Relaxed crystal structures

Ba5P4 (Pnma), relaxed in r2SCAN+rVV10:
{"group": "Pnma", "cell": {"a": 8.346, "b": 16.501, "c": 8.432}, "sites": [["Ba", "4c", 0.2398, 0.25, 0.0075], ["Ba", "8d", 0.0618, 0.1012, 0.6721], ["Ba", "8d", 0.0991, 0.6041, 0.844], ["P", "4c", 0.1366, 0.25, 0.4154], ["P", "4c", 0.332, 0.25, 0.6071], ["P", "8d", 0.2416, 0.0521, 0.0139]]}

Ba2CaP2 (Ibam), relaxed in r2SCAN+rVV10:
{"group": "Ibam", "cell": {"a": 7.684, "b": 12.75, "c": 6.763}, "sites": [["Ba", "8j", 0.1455, 0.3534, 0], ["Ca", "4a", 0, 0, 0.25], ["P", "8j", 0.2334, 0.1099, 0]]}
